Relaxed structures: amorphous Sn57Zn22Si21 oxide

A learned potential made each cell by melting and quenching, and DFT then relaxed it at 0 K.

A cell of the glass, with its volume free (O66Si8Sn21Zn8), relaxed in r2SCAN+rVV10:
103
Lattice="10.9427 0 0 0 10.9427 0 0 0 10.9427" pbc="T T T"
O 5.745 8.933 0.003
O 6.895 6.593 0.315
Zn 0.938 8.014 0.442
O 9.065 5.321 0.504
O 8.561 8.478 0.466
O 2.182 3.958 0.579
Sn 5.409 10.935 0.573
O 9.62 1.49 0.725
O 4.359 1.789 0.746
O 0.765 5.962 0.758
O 2.9 7.91 0.806
O 4.698 5.177 0.949
Sn 9.211 10.354 0.861
O 0.11 9.542 1.276
Sn 2.481 2.028 1.384
O 7.249 10.443 1.405
Sn 6.914 8.32 1.662
O 10.64 3.646 1.96
Si 10.115 2.138 2.172
O 4.669 10.007 2.248
Sn 1.77 5.097 2.39
Sn 9.509 5.307 2.434
O 0.575 1.325 2.507
O 5.426 7.416 2.614
Zn 5.165 5.454 2.745
O 8.604 7.092 2.745
Sn 3.615 8.263 2.791
O 9.448 10.61 2.89
O 2.868 0.725 2.959
O 2.461 3.31 3.056
O 8.867 2.053 3.179
O 1.745 8.538 3.235
O 3.206 6.172 3.291
Sn 0.374 9.914 3.267
O 6.31 0.958 3.604
O 0.26 5.687 3.566
O 7.467 9.004 3.595
O 8.399 4.594 3.831
Sn 4.558 0.24 4.027
Sn 7.968 0.078 4.206
Si 8.591 7.926 4.17
Sn 1.697 1.783 4.339
O 10.072 8.633 4.399
O 5.439 4.999 4.53
O 4.069 9.347 4.684
O 0.839 0.017 4.959
O 0.239 2.912 4.973
Sn 8.942 3.058 4.985
O 3.519 1.606 5.252
Zn 3.669 5.53 5.268
Zn 0.396 4.837 5.426
O 8.261 7.099 5.491
O 9.037 1.132 5.629
O 7.04 3.018 5.609
Si 6.045 4.231 5.832
O 7.717 9.822 5.863
Zn 10.895 8.434 6.094
O 5.61 0.348 6.222
O 9.642 4.35 6.349
O 2.086 5.18 6.263
O 1.85 8.107 6.267
O 4.413 7.021 6.39
Zn 10.586 0.474 6.58
O 4.659 3.774 6.572
Sn 3.604 8.97 6.621
O 6.768 5.333 6.895
O 10.735 6.724 7.047
Si 6.652 10.252 6.955
Sn 4.479 1.83 7.055
Sn 8.829 6 7.058
O 3.225 10.814 7.337
O 5.606 9.052 7.49
O 10.368 9.653 7.497
Sn 1.739 6.573 7.629
Sn 5.9 6.989 7.693
O 0.627 1.233 8.163
O 6.139 2.253 8.199
O 7.748 7.459 8.326
O 7.397 10.877 8.256
O 3.122 7.965 8.462
O 3.533 2.1 8.815
O 9.055 5.374 8.932
Si 7.245 1.376 8.969
Sn 2.385 0.42 9.089
Si 10.714 9.457 9.058
O 8.657 2.221 9.163
O 1.784 5.579 9.326
O 5.028 6.498 9.508
O 1.326 9.671 9.457
O 10.473 7.956 9.71
Sn 10.573 1.752 9.817
O 9.829 10.632 9.861
Zn 5.054 2.743 10.034
O 10.927 3.702 10.031
Zn 8.384 3.984 10.075
O 6.378 4.225 10.116
Sn 8.706 6.918 10.164
Sn 3.997 8.356 10.184
O 3.863 10.408 10.17
O 6.592 1.215 10.446
Si 1.101 4.759 10.526
O 1.464 1.266 10.751
Si 5.733 5.57 10.751

A cell of the glass, with its volume free (O64Si7Sn21Zn8), relaxed in r2SCAN+rVV10:
100
Lattice="10.8582 0 0 0 10.8582 0 0 0 10.8582" pbc="T T T"
O 1.468 1.52 0.098
Sn 7.585 1.642 0.11
O 6.61 10.619 0.156
O 8.712 3.395 0.285
O 0.503 4.547 0.294
O 4.037 5.845 0.384
O 3.62 10.38 0.444
O 10.786 7.158 0.507
Sn 5.088 4.054 0.74
Zn 1.763 3.2 1.205
Sn 1.671 10.598 1.221
O 6.328 2.569 1.277
Si 0.284 5.848 1.33
O 4.87 8.103 1.272
O 8.869 9.485 1.325
Sn 2.99 7.303 1.402
Sn 5.324 10.059 1.549
O 8.618 1.256 1.843
O 3.577 3.252 1.864
Sn 9.467 3.39 2.052
O 6.056 5.162 2.149
O 1.714 5.967 2.104
O 2.043 8.86 2.308
Si 9.24 10.652 2.324
O 9.89 5.388 2.396
O 10.826 0.109 2.471
O 0.403 2.845 2.572
O 2.454 0.874 2.731
O 5.367 0.76 2.763
Zn 6.911 1.951 3.141
O 6.207 9.167 3.194
Sn 3.962 2.043 3.521
Si 5.873 4.889 3.713
O 8.545 2.893 3.784
O 8.488 10.454 3.777
Sn 0.889 1.394 3.932
O 5.6 3.253 4.003
O 8.463 7.884 4.074
Zn 1.498 8.576 4.209
Si 7.528 9.171 4.173
O 4.54 5.611 4.278
O 7.171 5.497 4.509
Sn 9.331 6.191 4.458
O 0.395 6.709 4.494
O 3.569 8.056 4.49
Zn 4.77 9.564 4.619
O 2.378 2.719 4.661
O 0.863 10.487 4.834
O 4.15 0.498 4.946
Si 9.218 2.98 5.333
Si 4.013 6.729 5.335
O 10.692 2.291 5.36
O 9.305 4.565 5.577
O 6.769 9.426 5.608
O 2.86 6.007 6.191
O 1.346 8.473 6.214
O 8.25 2.135 6.281
O 5.304 7.075 6.3
Zn 6.76 5.719 6.389
Sn 0.958 6.546 6.489
O 9.763 6.979 6.638
Sn 2.035 3.132 6.664
Sn 0.826 10.295 6.817
Sn 4.129 0.711 6.901
O 4.046 2.836 6.871
O 0.663 4.556 6.854
O 2.037 1.074 6.959
O 4.332 9.552 7.175
O 6.055 1.211 7.29
Sn 6.134 8.628 7.392
O 10.08 0.141 7.697
O 6.76 4.428 7.685
O 7.471 7.133 7.741
Sn 8.163 0.896 7.819
Si 9.052 6.984 8.099
Sn 5.585 3.003 8.184
O 7.395 9.897 8.365
O 1.687 9.524 8.53
O 0.944 6.496 8.611
O 2.046 3.446 8.706
O 3.872 0.582 8.916
O 10.158 2.774 8.871
O 9.335 5.578 8.894
Sn 0.296 4.47 8.984
O 9.591 8.287 9
O 7.325 2.349 9.124
O 5.134 8.195 9.214
Sn 3.564 9.505 9.316
Zn 7.97 4.347 9.422
Zn 10.799 1.097 9.643
Zn 2.901 2.031 9.746
Sn 0.65 8.173 9.787
O 8.89 0.464 9.924
O 4.572 3.036 9.909
O 6.36 5.049 10.307
Sn 8.236 9.4 10.273
O 2.575 8.036 10.425
Sn 5.748 6.892 10.683
O 7.524 7.639 10.685
O 0.369 9.968 10.702

A cell of the glass, with its volume free (O64Si8Sn20Zn8), relaxed in r2SCAN+rVV10:
100
Lattice="10.8366 0 0 0 10.8366 0 0 0 10.8366" pbc="T T T"
Si 5.165 10.301 0.148
Sn 7.492 5.571 0.182
O 6.7 3.692 0.359
O 6.643 0.087 0.482
Sn 7.845 1.957 0.532
O 5.522 6.061 0.464
O 3.999 0.466 0.649
O 9.521 3.161 0.615
O 5.044 8.792 0.659
O 2.667 6.905 0.781
O 0.731 0.972 0.977
Zn 4.733 4.163 1.117
O 0.775 4.547 1.142
O 2.05 9.413 1.351
Zn 4.459 7.246 1.75
Sn 2.478 0.484 1.876
Sn 0.225 2.732 1.93
O 10.809 7.246 1.948
O 7.978 5.741 2.025
O 2.292 2.437 2.32
Sn 1.708 5.981 2.29
O 3.495 4.968 2.431
O 7.55 1.738 2.473
O 10.021 10.331 2.504
O 4.977 2.762 2.645
Sn 0.689 8.977 2.885
O 7.724 8.363 3.003
Sn 9.125 6.878 3.072
Si 6.464 2.592 3.319
O 4.813 7.342 3.586
O 1.957 7.542 3.612
O 1.767 10.557 3.619
O 10.517 2.347 3.719
Sn 3.297 3.439 3.775
O 6.97 4.071 3.82
Sn 8.67 10.056 3.856
O 1.541 4.687 4.104
O 9.899 5.399 4.093
O 10.01 8.417 4.317
Sn 6.267 8.246 4.512
Zn 0.57 0.956 4.623
O 6.866 10.186 4.67
O 6.248 1.921 4.797
O 2.947 1.778 4.876
Zn 3.286 7.657 4.98
Si 0.278 5.105 5.113
O 9.618 0.146 5.441
O 4.278 4.065 5.398
O 7.699 7.452 5.639
Sn 6.627 3.754 5.731
O 4.799 8.664 5.818
O 0.539 6.416 6.026
Zn 6.082 0.576 6.142
O 10.774 3.913 6.186
Zn 9.945 7.773 6.164
O 1.526 0.287 6.365
Si 2.95 1.186 6.377
O 5.81 5.584 6.387
O 8.704 2.329 6.504
O 8.21 4.757 6.534
O 3.185 6.313 6.452
Si 4.241 5.145 6.624
O 4.235 0.232 6.789
Si 9.094 0.777 6.861
Si 9.395 3.724 7.027
O 2.391 8.789 6.975
O 7.685 0.027 7.334
O 5.977 2.708 7.266
Sn 7.261 6.568 7.419
O 10.647 9.127 7.449
Si 1.252 9.864 7.431
O 2.745 2.321 7.463
Zn 1.636 6.517 7.645
Sn 4.319 9.127 7.698
O 9.159 6.941 7.787
O 10.171 0.81 8.038
O 4.16 4.57 8.15
O 5.826 7.762 8.202
O 9.512 3.768 8.612
O 1.44 4.916 8.946
O 1.703 10.435 8.929
O 6.909 5.25 9.04
Sn 2.637 3.37 9.064
Sn 5.886 3.449 9.094
O 0.826 7.252 9.243
Sn 9.808 7.991 9.348
O 3.493 8.205 9.304
O 5.342 10.28 9.274
Sn 7.451 10.624 9.367
O 7.083 1.857 9.475
O 7.998 8.739 9.619
O 0.945 2.539 9.839
Sn 0.132 0.579 9.902
Zn 5.147 7.394 9.974
Sn 10.652 4.42 10.084
O 4.222 3.16 10.275
O 9.391 6.069 10.386
O 9.038 0.563 10.489
Sn 1.893 8.413 10.458
O 10.809 9.349 10.488

A cell of the glass, with its volume free (O64Si7Sn21Zn8), relaxed in r2SCAN+rVV10:
100
Lattice="10.9525 0 0 0 10.9525 0 0 0 10.9525" pbc="T T T"
O 7.254 6.555 0.025
O 5.37 3.43 0.2
Sn 0.235 3.643 0.344
O 4.514 5.979 0.266
O 1.635 5.105 0.405
Sn 3.542 4.153 0.501
Si 7.37 8.135 0.487
O 6.104 0.484 0.6
O 9.971 5.277 0.596
O 9.277 10.678 0.671
O 2.039 2.68 0.993
O 5.85 8.486 1.054
Si 9.037 1.228 1.218
O 1.1 10.267 1.188
O 10.536 1.986 1.394
Sn 10.321 9.147 1.431
O 8.574 7.963 1.585
Sn 8.303 5.609 1.748
O 0.507 7.463 1.694
O 3.024 7.444 1.796
O 7.901 3.701 1.888
Sn 1.574 1.041 1.984
Sn 4.859 6.915 2.093
O 3.975 4.644 2.428
O 8.338 1.15 2.702
O 6.535 6.003 2.703
O 3.27 0.527 2.829
Si 1.774 7.439 2.791
O 5.374 2.053 3.16
O 9.982 9.569 3.299
Sn 7.261 2.775 3.455
O 9.171 5.915 3.537
O 1.846 8.835 3.606
O 1.49 6.18 3.73
Si 4.511 0.776 3.813
O 0.636 0.997 3.786
Zn 9.023 7.768 3.879
O 4.944 7.656 3.954
Sn 4.086 3.634 4.136
Zn 9.564 1.122 4.329
O 5.423 10.558 4.313
O 2.018 3.514 4.465
Zn 5.795 5.952 4.646
O 8.809 2.861 4.728
Sn 0.48 9.651 4.69
O 6.115 3.854 4.85
O 7.713 8.83 4.796
Zn 9.513 4.685 4.999
O 3.818 1.711 5.07
O 3.935 5.3 5.2
Sn 5.747 8.867 5.34
Sn 1.77 1.751 5.369
Sn 1.929 5.513 5.523
O 10.387 8.102 5.48
O 9.948 10.814 5.729
O 1.712 10.7 5.88
O 0.017 5.101 6.163
O 6.387 6.936 6.193
Sn 8.851 9.177 6.444
O 6.839 1.472 6.491
O 8.042 4.854 6.486
O 4.258 8.942 6.564
O 1.845 7.185 6.706
Sn 6.677 3.402 6.913
O 0.695 1.945 7.019
Si 7.52 6.281 7.144
O 7.02 9.854 7.055
O 2.301 4.313 7.181
Zn 10.816 7.026 7.236
O 8.717 7.32 7.366
O 4.825 3.603 7.468
Sn 0.571 10.945 7.625
Si 7.058 0.403 7.704
Sn 3.192 8.037 7.925
O 10.257 9.364 7.891
Zn 0.476 4.204 7.964
Si 3.607 4.415 8.138
O 2.2 9.814 8.248
O 4.023 6.026 8.35
O 8.553 0.513 8.394
O 6.834 5.682 8.474
O 7.337 2.967 8.772
O 5.905 0.498 8.892
O 0.114 5.976 8.856
Zn 9.163 2.237 9.1
O 4.93 8.361 9.262
O 10.757 3.153 9.444
O 3.146 3.777 9.534
O 0.369 0.234 9.604
Zn 9.327 10.001 9.612
Sn 5.557 6.495 9.667
O 2.2 7.807 9.888
O 7.503 9.156 10.201
Sn 1.765 9.794 10.226
Sn 6.387 2.03 10.347
Sn 5.36 9.996 10.438
O 10.631 8.569 10.481
Sn 0.607 6.705 10.606
O 3.498 10.548 10.768
O 8.348 2.013 10.941

A cell of the glass, with its volume free (O66Si8Sn21Zn8), relaxed in r2SCAN+rVV10:
103
Lattice="11.0527 0 0 0 11.0527 0 0 0 11.0527" pbc="T T T"
Si 2.473 9.327 0.132
Si 7.205 2.179 0.171
O 8.637 10.212 0.205
O 6.633 0.727 0.326
Si 6.983 10.164 0.274
O 10.701 7.179 0.407
Sn 6.585 4.948 0.545
O 3.554 2.221 0.723
O 3.864 8.604 0.679
O 0.526 1.974 0.798
O 10.635 4.294 0.947
Sn 9.901 0.598 1.018
Sn 3.966 6.582 1.058
Zn 9.396 6.032 1.215
Si 3.268 0.782 1.295
O 1.541 9.279 1.446
O 6.936 3.073 1.537
O 4.86 4.87 1.562
O 6.664 9.27 1.58
O 4.607 0.02 1.713
Si 0.521 3.254 1.841
O 7.572 6.039 1.909
Zn 0.731 7.559 1.889
Zn 3.973 3.293 2.162
O 2.426 6.557 2.331
O 1.969 3.837 2.395
O 2.208 0.733 2.517
Sn 4.834 9.341 2.529
O 5.136 7.338 2.602
O 10.639 10.647 2.598
O 8.721 1.27 2.651
O 10.858 2.704 3.227
Sn 7.091 7.394 3.291
Sn 7.132 2.423 3.421
O 9.048 7.64 3.394
Sn 1.513 10.113 3.365
O 11.032 5.43 3.582
O 5.127 2.935 3.732
O 0.72 8.25 3.687
O 6.426 0.657 3.777
Sn 2.06 5.313 3.819
O 3.416 9.642 3.953
O 8.098 4.039 4.087
O 6.254 9.139 4.09
Sn 9.849 0.471 4.23
Sn 10.073 3.901 4.633
Sn 10.443 7.208 4.746
Si 6.787 10.526 4.777
O 3.514 4.522 4.945
O 8.385 10.374 5.047
O 0.584 10.919 5.018
O 6.828 6.578 5.096
Si 4.497 3.23 5.24
O 9.167 2.029 5.335
O 1.467 6.28 5.476
Zn 7.599 4.954 5.78
O 9.634 5.615 5.831
O 4.373 7.674 5.802
Zn 4.062 9.718 5.848
O 3.643 2.053 5.971
O 5.878 3.523 6.095
O 10.246 8.611 6.138
O 5.886 10.692 6.091
O 0.014 3.459 6.384
O 2.186 9.037 6.453
Sn 2.717 7.175 6.792
Sn 5.951 7.037 6.878
Zn 8.641 9.447 6.885
Sn 0.558 9.943 7.025
O 10.143 0.192 7.158
Sn 9.83 2.096 7.32
Zn 0.055 5.201 7.288
O 6.924 8.619 7.457
O 6.911 5.418 7.59
Sn 3.552 1.257 7.806
O 4.139 10.368 7.869
O 1.626 0.342 8.018
O 1.377 6.487 8.04
Sn 6.284 3.471 8.144
O 5.565 1.553 8.249
O 8.387 3.184 8.182
O 4.253 6.839 8.198
Sn 6.126 10.477 8.205
O 8.045 10.904 8.235
O 10.592 8.852 8.637
O 4.549 4.318 8.709
O 10.847 2.557 9.064
O 10.469 5.471 9.118
O 2.735 2.369 9.212
Si 4.267 5.718 9.426
Zn 9.413 10.203 9.416
Sn 0.358 7.274 9.598
Sn 1.249 1.279 9.855
O 1.908 8.528 9.941
O 6.206 9.638 10.03
Sn 9.727 3.885 10.095
O 6.515 3.269 10.229
O 10.893 0.002 10.412
O 3.005 5.899 10.446
O 5.503 6.231 10.45
O 8.362 5.135 10.739
O 8.832 2.128 10.97
O 2.687 10.968 10.96
